Relaxed point defects in In2CdGeN4 (Pmn21)

Each is one defect in a periodic cell, named by the atoms that it adds and removes. Nearby atoms may have rearranged, and its site needn't be the most stable one. Unless it was free, the lattice is the bulk crystal's, which may come from another functional.

One interstitial N atom (Cd8Ge8In16N33, charge -3), loosely relaxed in r2SCAN:
65
Lattice="6.9923 5.8775 -5.5825 6.9923 -5.8775 -5.5825 -6.9923 5.8775 -5.5825" pbc="T T T"
N 6.912 5.122 -14.545
In 5.234 3.915 -13.982
In 8.679 4.07 -13.971
Cd 3.487 6.723 -13.931
N 6.926 1.169 -12.064
N 1.888 4.01 -11.892
N 5.087 4.01 -11.889
N 8.949 3.965 -11.821
N 1.948 9.757 -11.789
N 3.487 6.528 -11.715
N 10.48 0.788 -11.613
In 1.862 1.946 -11.071
In 5.111 1.946 -11.073
In 8.702 1.916 -11.142
Cd 0.006 4.902 -11.143
Cd 6.97 4.9 -11.141
In 1.816 7.701 -11.102
Ge 3.487 4.656 -11.005
N 3.483 2.94 -9.985
N 10.48 -1.2 -9.345
N 3.488 -1.118 -9.312
N 3.492 5.306 -9.177
N -1.553 7.755 -9.083
N 7.054 -0.754 -8.963
N -1.64 1.905 -8.995
N 8.614 1.906 -8.995
N 1.453 7.899 -8.979
N 1.334 1.865 -8.916
N 5.64 1.868 -8.921
N 0.023 5.117 -8.866
N 6.955 5.118 -8.864
Cd 3.488 1.061 -8.482
In 1.897 3.954 -8.506
In 5.081 3.954 -8.504
In 8.733 -1.962 -8.402
In 5.289 -1.807 -8.388
In -1.725 3.951 -8.356
In 8.703 3.952 -8.356
Ge -0.026 6.93 -8.354
Ge -0.137 1.011 -8.322
Ge 7.11 1.013 -8.324
Cd 3.487 7.178 -8.24
N 7.042 -4.708 -6.481
N -0.073 1.093 -6.448
N 7.046 1.096 -6.45
N 1.966 3.963 -6.295
N 5.011 3.962 -6.294
N -3.504 6.508 -6.25
N 5.021 -1.912 -6.238
N 3.488 0.747 -6.156
N -1.963 3.88 -6.206
In 1.728 1.914 -5.671
In 5.246 1.913 -5.667
Cd -0.003 4.931 -5.66
Cd 6.979 4.93 -5.661
In 5.265 -3.962 -5.561
Ge 3.488 -1.046 -5.591
Ge -3.504 4.783 -5.618
Ge 3.489 4.827 -5.62
In -1.835 1.824 -5.517
N 3.489 -1.186 -3.728
N 1.536 1.879 -3.503
N -1.47 2.023 -3.396
Cd 3.487 0.922 -2.865
Ge 0.011 1.054 -2.772

One interstitial N atom (Cd8Ge8In16N33, charge +2, atomic moments summing to 0.7 μB), loosely relaxed in r2SCAN:
65
Lattice="6.9923 5.8775 -5.5825 6.9923 -5.8775 -5.5825 -6.9923 5.8775 -5.5825" pbc="T T T"
N 6.99 5.121 -14.483
In 5.262 3.965 -13.954
In 8.718 3.956 -13.934
N 6.973 1.173 -12.049
N 2.199 4.162 -12.028
N 8.926 3.943 -11.791
N 5.083 3.959 -11.796
N 1.961 9.836 -11.772
N 3.505 0.724 -11.682
N 10.476 0.767 -11.682
N 3.54 6.696 -11.682
N 1.342 3.762 -11.277
In 5.217 1.908 -11.12
In 8.741 1.909 -11.129
Cd 7.051 4.931 -11.134
Ge 3.793 5.004 -11.053
In 1.757 7.794 -11.122
In 1.677 1.441 -10.969
N 3.489 -1.157 -9.265
N 10.509 -1.13 -9.309
N 3.516 4.741 -9.271
N -1.524 1.909 -8.991
N 5.456 1.909 -8.988
N 8.53 1.901 -8.978
N -1.547 7.795 -8.988
N 1.526 7.784 -8.987
N 6.95 -0.741 -8.895
N 1.555 1.86 -8.916
N 6.997 5.111 -8.881
N -0.024 5.135 -8.844
In 8.668 -1.915 -8.716
Cd 10.493 0.946 -8.389
In 5.28 3.947 -8.353
In 1.719 3.955 -8.395
In 5.242 -1.929 -8.344
Cd 3.552 0.902 -8.318
Ge -0.028 1.019 -8.311
Ge 6.993 1.052 -8.343
In -1.763 3.935 -8.333
In 8.726 3.948 -8.336
Cd 3.483 6.847 -8.341
Ge -0.01 6.944 -8.325
N 6.958 -4.795 -6.477
N -0.016 1.12 -6.457
N 6.975 1.187 -6.47
N 4.952 -1.954 -6.215
N -1.954 3.966 -6.199
N 1.951 3.96 -6.214
N 5.004 3.964 -6.233
N 3.502 0.725 -6.073
In 1.768 1.882 -5.615
Cd 6.94 4.828 -5.58
Ge 3.491 4.855 -5.598
Cd -0.021 4.971 -5.636
In 5.221 -3.976 -5.55
Ge 3.438 -1.072 -5.542
In -1.712 1.97 -5.523
In 5.178 1.966 -5.548
Ge -3.482 4.794 -5.544
Cd 6.541 -0.698 -5.434
N 3.485 -1.161 -3.678
N -1.531 1.904 -3.386
N 1.533 1.883 -3.433
Cd 3.493 0.929 -2.795
Ge -0.001 1.022 -2.768

One interstitial N atom (Cd8Ge8In16N33, charge -2, atomic moments summing to 0.8 μB), loosely relaxed in r2SCAN:
65
Lattice="6.9923 5.8775 -5.5825 6.9923 -5.8775 -5.5825 -6.9923 5.8775 -5.5825" pbc="T T T"
N 6.922 5.106 -14.537
In 5.237 3.908 -13.995
In 8.686 4.044 -13.965
Cd 3.487 6.73 -13.947
N 6.943 1.169 -12.072
N 1.898 4.001 -11.895
N 5.077 4.002 -11.894
N 3.488 0.706 -11.756
N 8.949 3.963 -11.814
N 1.955 9.8 -11.794
N 3.487 6.559 -11.718
N 10.48 0.772 -11.635
Cd 0.002 4.913 -11.156
Cd 6.973 4.913 -11.155
In 8.715 1.914 -11.144
In 1.819 1.967 -11.073
In 5.156 1.967 -11.073
Ge 3.487 4.7 -11.082
In 1.807 7.738 -11.128
N 3.486 3.037 -9.893
N 10.48 -1.202 -9.344
N 3.488 -1.121 -9.297
N 3.49 5.218 -9.225
N -1.547 7.746 -9.073
N 7.046 -0.771 -8.954
N -1.628 1.901 -8.997
N 8.603 1.901 -8.997
N 1.484 7.864 -8.992
N 1.352 1.848 -8.938
N 5.622 1.849 -8.939
N 0.02 5.112 -8.877
N 6.956 5.111 -8.877
Cd 3.488 1.04 -8.457
In 1.839 3.936 -8.474
In 5.138 3.936 -8.474
In 8.731 -1.97 -8.413
In 5.282 -1.834 -8.383
In -1.731 3.951 -8.362
In 8.707 3.951 -8.363
Ge -0.016 6.922 -8.359
Ge -0.127 0.999 -8.332
Ge 7.101 1 -8.333
Cd 3.487 7.126 -8.253
N 7.025 -4.709 -6.489
N -0.068 1.105 -6.461
N 7.042 1.106 -6.462
N 1.963 3.956 -6.288
N 5.014 3.954 -6.288
N 5.019 -1.915 -6.232
N -1.97 3.922 -6.211
N 3.487 0.747 -6.15
In 1.731 1.905 -5.653
In 5.242 1.903 -5.652
Cd -0.002 4.939 -5.65
Cd 6.978 4.938 -5.651
In 5.253 -3.964 -5.562
Ge 3.488 -1.043 -5.584
Ge -3.504 4.819 -5.594
Ge 3.489 4.818 -5.619
In -1.825 1.86 -5.545
N 3.488 -1.166 -3.717
N 1.529 1.868 -3.492
N -1.502 1.986 -3.409
Cd 3.487 0.929 -2.827
Ge -0.001 1.043 -2.777

One interstitial Cd atom (Cd9Ge8In16N32, charge +2), loosely relaxed in r2SCAN:
65
Lattice="6.9923 5.8775 -5.5825 6.9923 -5.8775 -5.5825 -6.9923 5.8775 -5.5825" pbc="T T T"
N 6.993 5.096 -14.465
In 5.258 3.96 -13.916
In 8.727 3.959 -13.917
N 6.993 1.101 -12.08
N 1.916 3.911 -11.759
N 5.002 3.965 -11.781
N 8.984 3.965 -11.782
N 1.989 9.886 -11.781
N 3.638 0.669 -11.744
N 10.347 0.669 -11.744
N 3.467 6.607 -11.674
In 1.946 1.738 -11.265
In 5.27 1.93 -11.173
In 8.715 1.931 -11.173
Ge 3.465 4.81 -11.121
Cd 6.993 4.892 -11.137
In 1.802 7.863 -11.131
Cd 0.001 10.792 -11.144
Cd -0.001 3.247 -10.21
N 3.494 4.724 -9.259
N 3.49 -1.123 -9.235
N 10.496 -1.123 -9.234
N -1.51 1.927 -9.022
N 1.51 1.927 -9.022
N 5.438 1.954 -9.041
N 8.547 1.955 -9.041
N -1.522 7.796 -9.001
N 1.522 7.796 -9.001
N 6.993 5.135 -8.869
N 6.993 -0.706 -8.783
N 0 5.075 -8.834
In 5.25 -1.927 -8.366
In 8.735 -1.926 -8.365
Cd 3.521 0.957 -8.356
Cd 10.464 0.957 -8.356
Ge 6.993 1.149 -8.421
Cd 3.462 6.817 -8.427
Ge 0 6.907 -8.367
Ge 0 0.981 -8.31
In 5.265 3.984 -8.344
In 8.721 3.984 -8.344
In -1.837 4 -8.184
In 1.837 4 -8.186
N 6.993 1.474 -6.57
N 0 1.099 -6.46
N 6.993 -4.714 -6.433
N 5.078 -1.966 -6.177
N 5.005 4.01 -6.198
N 3.527 0.73 -6.092
N -1.935 3.892 -6.081
N 1.937 3.891 -6.083
Cd 6.99 -0.558 -6.02
In 5.048 -4.14 -5.683
Ge 3.529 -1.067 -5.539
In -1.757 1.827 -5.517
In 1.757 1.827 -5.518
In 5.192 1.986 -5.549
Ge -3.464 4.8 -5.512
Ge 3.464 4.8 -5.512
Cd 0.001 4.936 -5.512
N 3.499 -1.153 -3.677
N -1.538 1.898 -3.369
N 1.539 1.899 -3.369
Cd 3.53 0.939 -2.844
Ge 0.001 1.04 -2.734

One interstitial Ge atom (Cd8Ge9In16N32, charge +4), loosely relaxed in r2SCAN:
65
Lattice="6.9923 5.8775 -5.5825 6.9923 -5.8775 -5.5825 -6.9923 5.8775 -5.5825" pbc="T T T"
N 7.005 5.056 -14.474
In 5.268 3.931 -13.983
In 8.791 4.003 -13.948
N 6.996 1.125 -12.063
N 1.945 10.049 -11.898
N 1.939 3.876 -11.827
N 5.089 3.935 -11.827
N 8.965 3.925 -11.806
N 3.525 0.781 -11.689
N 10.465 0.746 -11.524
In 1.572 8.087 -11.48
Ge 3.52 4.623 -11.267
N 3.199 6.541 -11.295
In 1.738 1.834 -11.171
Cd 7.018 4.922 -11.182
In 5.241 1.889 -11.14
In 8.721 1.921 -11.091
Ge 2.116 6.084 -9.687
N 3.525 -1.175 -9.332
N 3.362 4.704 -9.279
N 10.488 -1.134 -9.212
N 1.547 7.77 -9.111
N 1.501 1.797 -9.022
N 5.424 1.966 -9.009
N 0.417 5.269 -9.03
N -1.548 7.766 -9.033
N 7.003 -0.712 -8.921
N -1.547 1.877 -8.916
N 8.506 1.976 -8.921
N 6.947 5.156 -8.928
In 8.737 4.088 -8.469
In 5.29 -1.871 -8.398
In 8.7 -1.937 -8.402
Cd 3.513 0.898 -8.41
Cd 10.432 0.955 -8.437
Ge 6.945 1.07 -8.377
In -1.722 3.936 -8.384
Cd -3.485 6.813 -8.354
Ge -0.013 0.959 -8.319
In 5.275 3.985 -8.324
Ge -0.052 7.002 -8.312
In 1.759 3.673 -8.159
Cd 3.924 7.004 -7.973
N 6.937 -4.725 -6.491
N -0.069 1.123 -6.465
N 6.909 1.117 -6.505
N 5.02 -1.955 -6.251
N -1.968 3.943 -6.262
N 3.448 0.725 -6.155
N 4.994 3.957 -6.194
N 1.943 3.897 -6.085
Cd 6.943 -1.001 -5.747
Ge 3.51 -1.057 -5.609
In -1.838 1.893 -5.573
In 5.147 1.888 -5.596
Ge -3.467 4.876 -5.601
Cd -0.016 4.904 -5.582
Cd 6.926 4.984 -5.573
In 5.261 -3.942 -5.459
In 1.718 1.814 -5.505
Ge 3.478 4.801 -5.497
N 3.574 -1.129 -3.744
N -1.461 1.969 -3.476
N 1.566 1.884 -3.381
Ge 0.025 1.055 -2.769

One interstitial Ge atom (Cd8Ge9In16N32, charge +2), loosely relaxed in r2SCAN:
65
Lattice="6.9923 5.8775 -5.5825 6.9923 -5.8775 -5.5825 -6.9923 5.8775 -5.5825" pbc="T T T"
N 7.024 5.176 -14.51
In 5.325 3.969 -13.907
In 8.719 3.976 -13.946
Cd 3.475 6.813 -13.934
N 7.033 1.077 -12.083
N 5.041 3.945 -11.777
N 8.813 3.973 -11.795
N 1.985 9.802 -11.83
N 3.48 6.568 -11.669
N 10.507 0.743 -11.64
N 1.999 3.868 -11.606
In 1.9 1.654 -11.339
In 5.294 1.906 -11.191
In 8.775 1.914 -11.19
Cd 6.944 4.969 -11.161
Cd 0.024 10.767 -11.176
Ge 3.547 4.803 -11.067
In 1.784 7.761 -11.134
Ge 0.496 3.695 -10.276
N 3.432 -1.061 -9.337
N 10.52 -1.169 -9.163
N 1.396 2.16 -9.179
N 3.593 4.757 -9.205
N -1.587 1.915 -8.974
N 5.453 1.943 -9.045
N 8.553 1.921 -9.05
N -1.445 7.775 -8.998
N 1.6 7.791 -8.99
N 7.06 5.126 -8.908
N 6.969 -0.744 -8.766
N 0.197 5.013 -8.78
In 5.165 -2.001 -8.584
Cd 3.51 0.979 -8.404
Ge -0.022 1.085 -8.383
Ge 7.008 1.127 -8.421
In 8.778 3.958 -8.392
Ge 0.09 6.89 -8.364
In 8.732 -1.905 -8.263
In -1.729 3.965 -8.312
In 5.358 3.979 -8.331
Cd 3.558 6.844 -8.33
In 2.025 4.013 -8.038
N 6.989 -4.777 -6.487
N 4.705 -2.058 -6.465
N 0.064 1.177 -6.528
N 6.979 1.336 -6.541
Cd 6.303 -0.644 -6.258
N -1.925 3.905 -6.169
N 5.017 4.002 -6.185
N -3.348 6.54 -6.215
N 3.489 0.753 -6.136
N 1.99 3.951 -5.978
In 5.24 -3.945 -5.563
Ge 3.371 -1.072 -5.625
In -1.751 1.826 -5.634
Ge -3.48 4.78 -5.614
In 1.761 1.88 -5.468
In 5.186 2.006 -5.531
Cd 0.004 4.925 -5.52
Ge 3.535 4.866 -5.435
N 3.547 -1.161 -3.759
N -1.49 1.853 -3.494
N 1.577 1.92 -3.323
Cd 3.578 0.923 -2.884
Ge 0.024 1.025 -2.766

One interstitial Ge atom (Cd8Ge9In16N32, charge +3, atomic moments summing to 0.8 μB), loosely relaxed in r2SCAN:
65
Lattice="6.9923 5.8775 -5.5825 6.9923 -5.8775 -5.5825 -6.9923 5.8775 -5.5825" pbc="T T T"
N 7.003 5.055 -14.482
In 8.756 3.953 -13.954
In 5.25 3.971 -13.93
N 6.968 1.199 -11.95
N 1.985 3.931 -11.851
N 1.958 9.951 -11.862
N 8.97 3.945 -11.816
N 5.064 3.969 -11.773
N 3.51 0.764 -11.679
N 3.504 6.649 -11.683
N 10.477 0.753 -11.614
In 1.78 7.937 -11.413
Ge 3.528 4.819 -11.275
In 1.76 1.891 -11.187
Cd 7.02 4.938 -11.187
In 5.182 1.937 -11.096
In 8.766 1.935 -11.091
Ge 1.653 5.837 -9.72
N 3.491 -1.203 -9.327
N 3.267 4.827 -9.304
N 10.502 -1.121 -9.24
N 1.55 1.795 -9.041
N -1.497 1.889 -8.984
N 5.402 1.974 -8.976
N 8.52 1.961 -8.956
N 1.534 7.626 -9.012
N -1.564 7.799 -8.979
N 6.98 -0.707 -8.871
N 6.944 5.149 -8.923
N 0.162 5.164 -8.725
In 5.262 -1.912 -8.424
In 8.721 -1.916 -8.43
Cd 3.523 0.855 -8.378
Ge 0.012 0.971 -8.353
Cd 10.492 0.964 -8.406
Ge 6.959 1.104 -8.376
In -1.714 3.929 -8.387
In 8.719 4.043 -8.432
In 5.242 4.007 -8.336
Cd -3.495 6.793 -8.346
Cd 3.737 6.939 -8.179
Ge -0.122 7.009 -8.179
In 1.776 3.62 -8.09
N 6.977 -4.732 -6.49
N 0.034 1.142 -6.499
N 6.961 1.196 -6.505
N 5.009 -1.966 -6.262
N -1.942 3.975 -6.253
N 5.004 3.972 -6.209
N 3.517 0.731 -6.118
N 1.954 3.913 -6.044
Cd 6.916 -0.987 -5.924
Ge 3.513 -1.059 -5.59
In -1.729 1.922 -5.614
In 5.209 1.923 -5.56
Ge -3.472 4.851 -5.602
Cd -0.016 4.947 -5.56
Cd 6.969 4.955 -5.588
In 5.254 -3.977 -5.526
In 1.781 1.814 -5.486
Ge 3.502 4.833 -5.511
N 3.544 -1.15 -3.725
N -1.477 1.941 -3.476
N 1.56 1.891 -3.376
Ge 0.014 1.054 -2.767

One interstitial In atom (Cd8Ge8In17N32, charge +3), loosely relaxed in r2SCAN:
65
Lattice="6.9923 5.8775 -5.5825 6.9923 -5.8775 -5.5825 -6.9923 5.8775 -5.5825" pbc="T T T"
N 6.993 5.104 -14.467
In 5.265 3.952 -13.916
In 8.72 3.951 -13.916
N 6.992 1.056 -12.107
N 3.681 0.641 -11.759
N 10.303 0.641 -11.76
N 4.987 3.959 -11.782
N 8.999 3.959 -11.782
N 1.989 9.9 -11.775
N 1.875 3.887 -11.713
N 3.461 6.598 -11.682
In 2.003 1.692 -11.282
In 5.292 1.926 -11.188
In 8.693 1.926 -11.188
Ge 3.455 4.805 -11.109
Cd 6.993 4.89 -11.126
In 1.805 7.874 -11.137
Cd 0.001 10.805 -11.143
In 0 3.246 -10.26
N 3.49 4.725 -9.252
N 3.485 -1.111 -9.218
N 10.5 -1.111 -9.218
N -1.459 1.983 -9.078
N 1.46 1.982 -9.077
N 5.434 1.968 -9.056
N 8.551 1.969 -9.056
N -1.516 7.785 -9.011
N 1.515 7.784 -9.012
N -0.001 5.009 -8.87
N 6.993 -0.695 -8.75
N 6.993 5.157 -8.843
In 5.246 -1.925 -8.359
In 8.74 -1.924 -8.357
Cd 3.522 0.971 -8.36
Cd 10.463 0.972 -8.361
Ge 6.993 1.177 -8.436
Cd 3.451 6.818 -8.439
Ge 0 6.878 -8.395
Ge 0 0.983 -8.313
In 5.266 3.994 -8.34
In 8.72 3.994 -8.34
In -1.855 4.007 -8.147
In 1.854 4.006 -8.15
N 6.993 1.52 -6.586
N 0 1.096 -6.465
N 6.993 -4.638 -6.392
N 5.005 4.025 -6.192
N 5.12 -1.99 -6.131
Cd 6.989 -0.516 -6.107
N 3.533 0.721 -6.099
N -1.931 3.868 -6.055
N 1.933 3.868 -6.058
In 4.991 -4.187 -5.703
In 5.188 1.998 -5.554
Ge 3.539 -1.073 -5.527
In -1.757 1.804 -5.501
In 1.757 1.805 -5.502
Ge -3.455 4.786 -5.497
Ge 3.456 4.786 -5.497
Cd 0.001 4.918 -5.488
N 3.503 -1.153 -3.669
N 1.544 1.904 -3.351
N -1.543 1.902 -3.349
Cd 3.54 0.941 -2.856
Ge 0.001 1.062 -2.711

One interstitial In atom (Cd8Ge8In17N32, charge +1), loosely relaxed in r2SCAN:
65
Lattice="6.9923 5.8775 -5.5825 6.9923 -5.8775 -5.5825 -6.9923 5.8775 -5.5825" pbc="T T T"
N 7.007 5.138 -14.497
Cd 3.519 6.849 -13.961
In 5.314 3.943 -13.921
In 8.698 3.942 -13.921
N 7.009 1.232 -12.02
N 2.072 3.902 -11.936
N 5.07 3.98 -11.795
N 8.951 3.98 -11.795
N 1.985 9.824 -11.815
N 3.549 0.705 -11.73
N 10.466 0.704 -11.73
N 3.494 6.614 -11.701
In 1.828 1.841 -11.278
In 5.216 1.942 -11.174
In 8.802 1.942 -11.175
Ge 3.515 4.812 -11.189
Cd 7.01 4.913 -11.183
Cd 0.018 10.752 -11.168
In 1.789 7.792 -11.14
In 0.001 3.621 -10.001
N 10.598 -1.087 -9.252
N 3.522 4.733 -9.306
N 3.415 -1.087 -9.247
N -1.472 2.004 -9.047
N 1.511 1.998 -9.042
N 5.435 1.954 -9.049
N 8.583 1.954 -9.05
N -1.497 7.761 -8.999
N 1.524 7.759 -8.999
N 7.008 -0.709 -8.854
N 7.007 5.126 -8.944
In 5.197 -1.944 -8.512
In 8.817 -1.945 -8.513
Ge 7.01 1.169 -8.473
Cd 3.509 0.971 -8.373
In 5.298 3.988 -8.376
In 8.713 3.988 -8.374
Cd 3.492 6.819 -8.418
Ge 0.018 1.032 -8.345
N 0.009 5.01 -8.34
Ge 0.012 6.898 -8.286
In -1.963 3.971 -8.078
In 1.984 3.974 -8.092
N 7.012 1.38 -6.597
N 7.013 -4.838 -6.508
N 0.017 1.141 -6.497
Cd 7.009 -0.78 -6.445
N 4.963 -1.972 -6.343
N 5.042 3.947 -6.234
N 3.538 0.734 -6.113
N -1.975 3.924 -5.991
N 2.009 3.924 -6.003
In 5.198 -4.045 -5.707
Ge 3.511 -1.067 -5.599
In 1.786 1.829 -5.553
In 5.243 1.916 -5.558
Cd 0.018 4.984 -5.636
In -1.749 1.827 -5.545
Ge -3.538 4.832 -5.51
Ge 3.569 4.829 -5.514
N 3.499 -1.145 -3.716
N -1.52 1.875 -3.416
N 1.546 1.876 -3.426
Cd 3.525 0.945 -2.836
Ge 0.017 1.015 -2.781

One interstitial In atom (Cd8Ge8In17N32, charge +2, atomic moments summing to 0.7 μB), loosely relaxed in r2SCAN:
65
Lattice="6.9923 5.8775 -5.5825 6.9923 -5.8775 -5.5825 -6.9923 5.8775 -5.5825" pbc="T T T"
N 7.008 5.117 -14.492
In 5.288 3.956 -13.931
In 8.728 3.958 -13.929
N 7.007 1.098 -12.1
N 3.664 0.655 -11.768
N 10.348 0.652 -11.774
N 1.919 3.894 -11.766
N 5.012 3.968 -11.8
N 9.011 3.967 -11.799
N 2.004 9.887 -11.798
N 3.476 6.602 -11.702
In 1.97 1.718 -11.295
In 5.283 1.934 -11.203
In 8.732 1.933 -11.203
Cd 7.011 4.89 -11.158
Cd 0.015 10.79 -11.167
Ge 3.477 4.809 -11.136
In 1.812 7.861 -11.149
In 0.006 3.357 -10.217
N 3.506 4.731 -9.274
N 3.484 -1.098 -9.234
N 10.535 -1.096 -9.239
N -1.447 1.999 -9.089
N 1.471 2 -9.09
N 5.441 1.972 -9.074
N 8.573 1.972 -9.074
N -1.499 7.787 -9.022
N 1.528 7.789 -9.021
N 7.008 5.149 -8.888
N 7.01 -0.687 -8.78
N 0.014 5.015 -8.765
Ge 7.007 1.193 -8.466
Cd 3.473 6.825 -8.452
In 5.249 -1.928 -8.401
In 8.772 -1.93 -8.41
Cd 3.521 0.985 -8.381
Cd 10.492 0.984 -8.379
In 5.283 3.998 -8.363
In 8.732 3.998 -8.362
Ge 0.016 6.887 -8.384
Ge 0.013 0.999 -8.337
In -1.861 4.01 -8.137
In 1.888 4.008 -8.143
N 7.008 1.515 -6.609
N 0.015 1.106 -6.489
N 7.007 -4.694 -6.436
Cd 7.032 -0.56 -6.254
N 5.115 -1.983 -6.174
N 5.021 4.006 -6.216
N 3.548 0.723 -6.121
N 1.959 3.879 -6.052
N -1.926 3.882 -6.047
In 5.048 -4.164 -5.716
Ge 3.553 -1.069 -5.551
In 5.212 1.978 -5.568
In -1.744 1.808 -5.524
In 1.776 1.806 -5.526
Ge -3.459 4.799 -5.51
Ge 3.491 4.796 -5.515
Cd 0.017 4.936 -5.528
N 3.517 -1.145 -3.69
N -1.523 1.899 -3.379
N 1.555 1.897 -3.381
Cd 3.55 0.948 -2.865
Ge 0.016 1.048 -2.74

N in place of one Cd atom (Cd7Ge8In16N33, charge +1), loosely relaxed in r2SCAN:
64
Lattice="6.9923 5.8775 -5.5825 6.9923 -5.8775 -5.5825 -6.9923 5.8775 -5.5825" pbc="T T T"
N 6.994 5.143 -14.494
In 5.236 4.038 -13.913
In 8.753 4.038 -13.916
N 6.995 1.062 -12.154
N 2.134 3.882 -11.847
N 5.121 3.957 -11.755
N 8.873 3.958 -11.759
N 1.96 9.795 -11.804
N 3.493 0.739 -11.674
N 10.498 0.742 -11.673
N 3.532 6.615 -11.71
In 1.744 1.944 -11.192
In 5.241 1.887 -11.18
In 8.748 1.889 -11.182
Ge 3.547 4.806 -11.171
Cd 6.999 4.983 -11.146
In 1.879 7.789 -11.073
N -0.004 5.461 -10.884
N -0.001 5.449 -9.539
N 3.529 -1.168 -9.315
N 10.461 -1.167 -9.316
N 3.527 4.752 -9.289
N -1.526 1.909 -9.037
N 1.528 1.91 -9.037
N -1.592 7.876 -8.959
N 1.596 7.874 -8.96
N 6.994 -0.831 -8.922
N 5.49 1.859 -8.925
N 8.498 1.86 -8.926
N 6.994 5.113 -8.882
In -1.794 3.92 -8.464
In 1.795 3.921 -8.466
Cd 3.489 0.909 -8.405
Ge 6.995 0.908 -8.379
Cd 10.498 0.909 -8.406
Ge 0.002 1.052 -8.373
In 5.279 3.945 -8.367
In 8.708 3.946 -8.364
Ge 0.001 7.099 -8.439
In 5.257 -1.938 -8.304
In 8.732 -1.938 -8.309
Cd 3.546 6.822 -8.345
N 6.996 -4.753 -6.509
N 0.002 1.167 -6.515
N 4.87 -1.99 -6.256
N -1.946 3.973 -6.308
N 1.954 3.974 -6.309
N 5.039 3.92 -6.223
N 3.467 0.739 -6.128
N 6.992 0.76 -5.984
In 5.255 -3.934 -5.61
Ge 3.451 -1.068 -5.586
In -1.741 1.932 -5.591
In 1.746 1.933 -5.594
Ge -3.485 4.823 -5.593
Ge 3.493 4.826 -5.594
Cd 0.003 4.886 -5.607
Cd 6.996 4.944 -5.586
In 5.121 1.914 -5.491
N 3.467 -1.123 -3.705
N 1.527 1.911 -3.452
N -1.524 1.911 -3.449
Cd 3.451 0.948 -2.763
Ge 0.002 1.04 -2.793

N in place of one Cd atom (Cd7Ge8In16N33, charge +3), loosely relaxed in r2SCAN:
64
Lattice="6.9923 5.8775 -5.5825 6.9923 -5.8775 -5.5825 -6.9923 5.8775 -5.5825" pbc="T T T"
N 6.986 5.134 -14.484
In 8.7 3.962 -13.963
In 5.26 3.994 -13.903
N 6.976 1.202 -12.029
N 1.995 3.94 -11.805
N 9.023 3.927 -11.822
N 5.067 3.95 -11.768
N 3.433 0.699 -11.655
N 10.487 0.758 -11.69
N 3.48 6.571 -11.726
N 1.927 9.708 -11.747
In 5.159 1.897 -11.182
In 8.764 1.9 -11.152
Ge 3.489 4.776 -11.16
Cd 6.959 4.922 -11.15
Cd 0.041 10.777 -11.152
In 1.731 1.964 -11.145
In 1.846 7.678 -11.032
N 3.483 -1.163 -9.267
N 10.498 -1.176 -9.311
N 3.511 4.731 -9.295
N 7.053 -0.791 -9.004
N -1.553 1.916 -8.972
N 1.524 1.919 -9.001
N 5.425 1.889 -8.977
N 8.523 1.898 -8.965
N 1.51 7.783 -8.952
N 7.012 5.099 -8.896
N -1.57 7.805 -8.932
In 5.335 -1.963 -8.751
N -0.042 5.154 -8.842
Ge 6.972 0.989 -8.657
In 1.692 4.005 -8.491
Cd 3.444 0.932 -8.41
Cd 10.476 0.888 -8.379
Ge 0.019 1.045 -8.353
In -1.709 3.98 -8.376
In 5.25 3.967 -8.385
Cd 3.488 6.785 -8.371
In 8.768 -1.936 -8.31
In 8.689 3.929 -8.288
Cd -3.542 6.85 -8.3
Ge -0.03 6.908 -8.322
N 7.009 -4.759 -6.512
N 0.002 1.104 -6.489
N 6.871 0.727 -6.337
N 1.992 3.983 -6.309
N 5.786 -1.368 -6.233
N 6.38 -0.378 -6.2
N -1.987 3.917 -6.188
N 5.059 3.973 -6.234
N 3.469 0.796 -6.116
Cd 0.021 4.931 -5.777
In -1.787 1.842 -5.635
In 1.68 2.016 -5.586
Ge -3.532 4.784 -5.569
Ge 3.483 4.817 -5.585
In 5.302 -4.262 -5.465
Ge 3.172 -0.84 -5.399
In 5.05 2.034 -5.413
N 3.457 -1.151 -3.646
N -1.548 1.849 -3.446
N 1.518 1.913 -3.447
Ge 0.011 1.02 -2.798

N in place of one Cd atom (Cd7Ge8In16N33, charge -1), loosely relaxed in r2SCAN:
64
Lattice="6.9923 5.8775 -5.5825 6.9923 -5.8775 -5.5825 -6.9923 5.8775 -5.5825" pbc="T T T"
N 6.987 5.128 -14.508
In 8.71 3.945 -14.001
In 5.245 3.955 -13.987
N 6.997 1.161 -12.081
N 8.957 3.934 -11.85
N 2.12 3.859 -11.821
N 5.123 3.98 -11.826
N 3.506 0.719 -11.677
N 10.531 0.755 -11.709
N 3.517 6.588 -11.711
N 2.01 9.793 -11.721
In 1.773 1.912 -11.153
In 5.222 1.928 -11.206
In 8.775 1.893 -11.205
Ge 3.55 4.783 -11.171
Cd 7.011 4.937 -11.158
In 1.756 7.672 -11.148
N 10.462 -1.15 -9.296
N 3.539 4.705 -9.294
N 3.53 -1.16 -9.235
N 5.434 1.888 -9.081
N 8.557 1.9 -9.092
N -1.535 1.931 -9.033
N 1.538 1.905 -9.007
N -1.55 7.776 -8.993
N 1.53 7.758 -9.003
N 7.009 -0.73 -8.902
N -0.049 5.112 -8.863
N 6.993 5.084 -8.883
In 5.338 -1.944 -8.461
In 1.694 3.997 -8.485
Cd 10.487 0.927 -8.408
Ge 0.004 1.045 -8.375
Cd 3.496 0.951 -8.379
Ge 7 1.089 -8.411
In -1.752 3.989 -8.375
Cd 3.503 6.774 -8.397
Ge -0.019 6.888 -8.365
In 8.717 -1.887 -8.28
In 5.259 3.89 -8.306
In 8.688 3.884 -8.271
N 7.025 1.659 -6.687
N 7.031 -4.798 -6.496
N 0.002 1.14 -6.505
N 1.956 4.015 -6.287
N -1.943 3.94 -6.197
N 4.997 3.88 -6.172
N 3.396 0.798 -6.096
N 5.067 -1.634 -6.023
N 5.998 -0.842 -5.724
In 5.298 -4.013 -5.599
In 5.29 1.682 -5.553
In -1.77 1.884 -5.6
In 1.722 2.013 -5.585
Ge 3.502 4.812 -5.584
Cd 6.978 4.822 -5.621
Cd 0.014 4.956 -5.627
Ge 3.306 -0.945 -5.493
Ge -3.469 4.814 -5.545
N 3.417 -1.144 -3.651
N -1.524 1.879 -3.428
N 1.507 1.941 -3.434
Ge 0.021 1.007 -2.784
Cd 3.456 0.964 -2.776
